Relaxed structures: I4/mmm CaO2(001) on Cmcm CsCuO(100)

9 cells of CaO2(001) on 2 of CsCuO(100), with [010] along [001]; the film is strained by +4.1% and +0.1% in the plane and −1.8% along its normal. The learned potential PET-MAD placed the film on the substrate, for up to three pairs of terminations. DFT then relaxed up to 6 Å on each side of the interface, with the rest of the substrate held and the rest of the film rigid, and the same atoms of each slab alone.

The interface (54 Ca, 32 Cs, 32 Cu and 140 O atoms), relaxed in r2SCAN+rVV10:
258
Lattice="9.8321 0 0 0 10.2176 0 0 0 56" pbc="T T F"
Cs 1.233 2.037 7.249
Cs 6.149 2.037 7.249
Cs 3.693 8.2 7.254
Cs 8.609 8.2 7.254
O 3.677 3.778 7.406
O 8.593 3.778 7.406
Cu 2.45 5.121 7.398
Cu 4.91 5.117 7.398
Cu 7.366 5.121 7.398
Cu 9.826 5.117 7.398
O 1.221 6.461 7.405
O 6.137 6.461 7.405
Cu 0 0.002 10.188
Cu 2.457 0.006 10.188
Cu 4.916 0.002 10.188
Cu 7.373 0.006 10.188
O 1.227 1.343 10.181
O 6.143 1.343 10.181
O 3.684 8.884 10.188
O 8.6 8.884 10.188
Cs 3.691 3.24 10.329
Cs 8.607 3.24 10.329
Cs 1.236 6.99 10.333
Cs 6.153 6.99 10.333
Cs 1.229 1.838 13.288
Cs 6.145 1.838 13.288
O 3.687 3.764 13.288
O 8.603 3.764 13.288
Cu 0 5.109 13.288
Cu 2.458 5.109 13.288
Cu 4.916 5.109 13.288
Cu 7.374 5.109 13.288
O 1.229 6.453 13.288
O 6.145 6.453 13.288
Cs 3.687 8.38 13.288
Cs 8.603 8.38 13.288
Cu 0 0 16.292
Cu 2.458 0 16.292
Cu 4.916 0 16.292
Cu 7.374 0 16.292
O 1.229 1.344 16.292
O 6.145 1.344 16.292
Cs 3.687 3.271 16.292
Cs 8.603 3.271 16.292
Cs 1.229 6.947 16.292
Cs 6.145 6.947 16.292
O 3.687 8.873 16.292
O 8.603 8.873 16.292
Cs 1.229 1.838 19.295
Cs 6.145 1.838 19.295
O 3.687 3.764 19.295
O 8.603 3.764 19.295
Cu 0 5.109 19.295
Cu 2.458 5.109 19.295
Cu 4.916 5.109 19.295
Cu 7.374 5.109 19.295
O 1.229 6.453 19.295
O 6.145 6.453 19.295
Cs 3.687 8.38 19.295
Cs 8.603 8.38 19.295
Cu 0 0 22.298
Cu 2.458 0 22.298
Cu 4.916 0 22.298
Cu 7.374 0 22.298
O 1.229 1.344 22.298
O 6.145 1.344 22.298
Cs 3.687 3.271 22.298
Cs 8.603 3.271 22.298
Cs 1.229 6.947 22.298
Cs 6.145 6.947 22.298
O 3.687 8.873 22.298
O 8.603 8.873 22.298
Cs 1.121 1.835 25.216
Cs 3.665 8.336 25.178
O 3.646 3.772 25.252
Cu 2.402 5.093 25.261
Cu 4.873 5.104 25.283
Cu 7.322 5.088 25.333
Cu 9.769 5.076 25.333
O 1.159 6.413 25.3
O 6.109 6.433 25.309
Cs 6.108 1.812 25.421
O 8.535 3.743 25.352
Cs 8.593 8.364 25.457
O 3.656 8.955 27.982
Cu 2.367 0.006 28.051
O 1.081 1.275 28.102
Cs 3.372 3.198 28.13
Cs 1.49 7.012 28.251
Cs 5.897 7.013 28.277
Cu 4.839 0.041 28.382
Cs 8.667 3.192 28.367
Cu 9.74 10.158 28.472
O 6.03 1.359 28.812
O 8.535 8.826 28.823
Cu 7.284 10.204 28.787
O 3.776 3.599 30.886
O 7.093 3.665 30.879
O 0.433 6.348 30.888
O 6.811 6.856 30.948
O 3.663 6.96 30.927
O 3.8 0.102 30.989
Ca 5.538 1.801 31.06
O 0.412 3.067 31.124
Ca 8.729 8.258 31.102
O 7.057 0.035 31.191
O 0.523 9.986 31.19
Ca 2.312 1.775 31.829
Ca 5.577 5.07 31.929
Ca 2.322 5.232 31.903
Ca 5.542 8.581 31.914
Ca 2.317 8.66 31.9
Ca 8.817 1.366 31.979
Ca 8.851 4.851 31.958
O 7.189 3.161 32.296
O 4.023 3.35 32.345
O 7.305 6.607 32.342
O 0.688 6.915 32.259
O 3.999 6.8 32.389
O 4.022 0.056 32.485
O 0.838 3.539 32.487
O 7.503 9.725 32.545
O 0.878 0.183 32.598
O 5.65 1.785 34.24
O 8.746 8.516 34.245
O 2.378 1.895 34.272
O 8.856 1.856 34.263
O 5.416 5.224 34.267
O 8.669 5.176 34.261
O 2.143 5.254 34.271
O 5.372 8.544 34.266
O 2.159 8.557 34.257
Ca 3.892 0.023 34.908
Ca 0.547 6.796 34.927
Ca 7.151 6.808 34.931
Ca 7.154 10.151 34.926
Ca 0.691 3.348 35.013
Ca 3.996 3.349 35.014
Ca 0.589 10.118 34.988
Ca 7.219 3.328 35.066
Ca 3.857 6.778 35.055
O 2.318 1.539 35.716
O 5.596 1.539 35.716
O 8.873 1.539 35.716
O 2.318 4.945 35.716
O 5.596 4.945 35.716
O 8.873 4.945 35.716
O 2.318 8.351 35.716
O 5.596 8.351 35.716
O 8.873 8.351 35.716
O 0.68 3.243 37.477
O 3.958 3.243 37.477
O 7.235 3.243 37.477
O 0.68 6.648 37.477
O 3.958 6.648 37.477
O 7.235 6.648 37.477
O 0.68 10.054 37.477
O 3.958 10.054 37.477
O 7.235 10.054 37.477
Ca 2.319 1.539 38.226
Ca 5.596 1.539 38.226
Ca 8.873 1.539 38.226
Ca 2.319 4.945 38.226
Ca 5.596 4.945 38.226
Ca 8.873 4.945 38.226
Ca 2.319 8.351 38.226
Ca 5.596 8.351 38.226
Ca 8.873 8.351 38.226
O 0.68 3.242 38.974
O 3.957 3.242 38.974
O 7.234 3.242 38.974
O 0.68 6.648 38.974
O 3.957 6.648 38.974
O 7.234 6.648 38.974
O 0.68 10.054 38.974
O 3.957 10.054 38.974
O 7.234 10.054 38.974
O 2.319 1.54 40.735
O 5.596 1.54 40.735
O 8.874 1.54 40.735
O 2.319 4.945 40.735
O 5.596 4.945 40.735
O 8.874 4.945 40.735
O 2.319 8.351 40.735
O 5.596 8.351 40.735
O 8.874 8.351 40.735
Ca 0.68 3.242 41.484
Ca 3.957 3.242 41.484
Ca 7.235 3.242 41.484
Ca 0.68 6.648 41.484
Ca 3.957 6.648 41.484
Ca 7.235 6.648 41.484
Ca 0.68 10.054 41.484
Ca 3.957 10.054 41.484
Ca 7.235 10.054 41.484
O 2.318 1.539 42.233
O 5.596 1.539 42.233
O 8.873 1.539 42.233
O 2.318 4.945 42.233
O 5.596 4.945 42.233
O 8.873 4.945 42.233
O 2.318 8.351 42.233
O 5.596 8.351 42.233
O 8.873 8.351 42.233
O 0.68 3.243 43.993
O 3.958 3.243 43.993
O 7.235 3.243 43.993
O 0.68 6.648 43.993
O 3.958 6.648 43.993
O 7.235 6.648 43.993
O 0.68 10.054 43.993
O 3.958 10.054 43.993
O 7.235 10.054 43.993
Ca 2.178 1.55 44.697
Ca 5.455 1.55 44.697
Ca 8.732 1.55 44.697
Ca 2.178 4.955 44.697
Ca 5.455 4.955 44.697
Ca 8.732 4.955 44.697
Ca 2.178 8.361 44.697
Ca 5.455 8.361 44.697
Ca 8.732 8.361 44.697
O 0.346 3.267 45.448
O 3.624 3.267 45.448
O 6.901 3.267 45.448
O 0.346 6.673 45.448
O 3.624 6.673 45.448
O 6.901 6.673 45.448
O 0.346 10.079 45.448
O 3.624 10.079 45.448
O 6.901 10.079 45.448
O 2.192 1.554 47.229
O 5.469 1.554 47.229
O 8.746 1.554 47.229
O 2.192 4.96 47.229
O 5.469 4.96 47.229
O 8.746 4.96 47.229
O 2.192 8.366 47.229
O 5.469 8.366 47.229
O 8.746 8.366 47.229
Ca 0.53 3.25 47.907
Ca 3.807 3.25 47.907
Ca 7.085 3.25 47.907
Ca 0.53 6.655 47.907
Ca 3.807 6.655 47.907
Ca 7.085 6.655 47.907
Ca 0.53 10.061 47.907
Ca 3.807 10.061 47.907
Ca 7.085 10.061 47.907
O 2.131 1.533 48.732
O 5.409 1.533 48.732
O 8.686 1.533 48.732
O 2.131 4.939 48.732
O 5.409 4.939 48.732
O 8.686 4.939 48.732
O 2.131 8.344 48.732
O 5.409 8.344 48.732
O 8.686 8.344 48.732

The strained slab of I4/mmm CaO2(001) alone (54 Ca and 108 O atoms), relaxed in r2SCAN+rVV10:
162
Lattice="9.8321 0 0 0 10.2176 0 0 0 32" pbc="T T F"
O 0.541 3.295 7.151
O 7.027 3.712 7.245
O 0.542 6.7 7.152
O 7.027 7.119 7.248
O 0.54 10.109 7.155
O 7.024 0.309 7.256
O 3.702 3.186 7.285
O 3.707 6.591 7.284
O 3.709 10.001 7.283
Ca 2.225 1.494 7.941
Ca 2.227 4.9 7.938
Ca 2.23 8.306 7.938
Ca 8.887 1.544 8.013
Ca 5.563 1.973 7.989
Ca 8.891 4.947 8.012
Ca 5.57 5.376 7.99
Ca 8.894 8.351 8.014
Ca 5.571 8.783 7.992
O 4.091 0.282 8.649
O 0.721 3.227 8.64
O 7.396 3.252 8.627
O 4.09 3.691 8.647
O 0.724 6.632 8.641
O 7.399 6.655 8.629
O 4.091 7.095 8.647
O 0.727 10.034 8.643
O 7.406 10.058 8.632
O 5.602 1.833 10.405
O 2.285 1.857 10.403
O 8.855 1.861 10.413
O 5.531 5.236 10.406
O 2.217 5.261 10.405
O 8.785 5.266 10.414
O 5.538 8.642 10.406
O 2.227 8.666 10.405
O 8.793 8.669 10.413
Ca 7.181 0.019 11.099
Ca 3.934 3.384 11.106
Ca 7.209 3.426 11.099
Ca 3.9 6.791 11.099
Ca 7.176 6.832 11.098
Ca 3.904 10.196 11.102
Ca 0.658 3.375 11.162
Ca 0.623 6.781 11.163
Ca 0.626 10.188 11.157
O 2.297 1.54 11.861
O 5.574 1.54 11.861
O 8.852 1.54 11.861
O 2.297 4.946 11.861
O 5.574 4.946 11.861
O 8.852 4.946 11.861
O 2.297 8.352 11.861
O 5.574 8.352 11.861
O 8.852 8.352 11.861
O 0.659 3.243 13.621
O 3.936 3.243 13.621
O 7.213 3.243 13.621
O 0.659 6.649 13.621
O 3.936 6.649 13.621
O 7.213 6.649 13.621
O 0.659 10.055 13.621
O 3.936 10.055 13.621
O 7.213 10.055 13.621
Ca 2.297 1.54 14.37
Ca 5.575 1.54 14.37
Ca 8.852 1.54 14.37
Ca 2.297 4.946 14.37
Ca 5.575 4.946 14.37
Ca 8.852 4.946 14.37
Ca 2.297 8.352 14.37
Ca 5.575 8.352 14.37
Ca 8.852 8.352 14.37
O 0.658 3.243 15.119
O 3.936 3.243 15.119
O 7.213 3.243 15.119
O 0.658 6.649 15.119
O 3.936 6.649 15.119
O 7.213 6.649 15.119
O 0.658 10.055 15.119
O 3.936 10.055 15.119
O 7.213 10.055 15.119
O 2.297 1.54 16.88
O 5.575 1.54 16.88
O 8.852 1.54 16.88
O 2.297 4.946 16.88
O 5.575 4.946 16.88
O 8.852 4.946 16.88
O 2.297 8.352 16.88
O 5.575 8.352 16.88
O 8.852 8.352 16.88
Ca 0.659 3.243 17.628
Ca 3.936 3.243 17.628
Ca 7.213 3.243 17.628
Ca 0.659 6.649 17.628
Ca 3.936 6.649 17.628
Ca 7.213 6.649 17.628
Ca 0.659 10.055 17.628
Ca 3.936 10.055 17.628
Ca 7.213 10.055 17.628
O 2.297 1.54 18.377
O 5.574 1.54 18.377
O 8.852 1.54 18.377
O 2.297 4.946 18.377
O 5.574 4.946 18.377
O 8.852 4.946 18.377
O 2.297 8.352 18.377
O 5.574 8.352 18.377
O 8.852 8.352 18.377
O 0.659 3.243 20.138
O 3.936 3.243 20.138
O 7.213 3.243 20.138
O 0.659 6.649 20.138
O 3.936 6.649 20.138
O 7.213 6.649 20.138
O 0.659 10.055 20.138
O 3.936 10.055 20.138
O 7.213 10.055 20.138
Ca 2.156 1.55 20.841
Ca 5.434 1.55 20.841
Ca 8.711 1.55 20.841
Ca 2.156 4.956 20.841
Ca 5.434 4.956 20.841
Ca 8.711 4.956 20.841
Ca 2.156 8.362 20.841
Ca 5.434 8.362 20.841
Ca 8.711 8.362 20.841
O 0.325 3.268 21.592
O 3.602 3.268 21.592
O 6.88 3.268 21.592
O 0.325 6.674 21.592
O 3.602 6.674 21.592
O 6.88 6.674 21.592
O 0.325 10.08 21.592
O 3.602 10.08 21.592
O 6.88 10.08 21.592
O 2.17 1.555 23.373
O 5.447 1.555 23.373
O 8.725 1.555 23.373
O 2.17 4.961 23.373
O 5.447 4.961 23.373
O 8.725 4.961 23.373
O 2.17 8.367 23.373
O 5.447 8.367 23.373
O 8.725 8.367 23.373
Ca 0.509 3.251 24.052
Ca 3.786 3.251 24.052
Ca 7.063 3.251 24.052
Ca 0.509 6.656 24.052
Ca 3.786 6.656 24.052
Ca 7.063 6.656 24.052
Ca 0.509 10.062 24.052
Ca 3.786 10.062 24.052
Ca 7.063 10.062 24.052
O 2.11 1.534 24.877
O 5.387 1.534 24.877
O 8.665 1.534 24.877
O 2.11 4.939 24.877
O 5.387 4.939 24.877
O 8.665 4.939 24.877
O 2.11 8.345 24.877
O 5.387 8.345 24.877
O 8.665 8.345 24.877
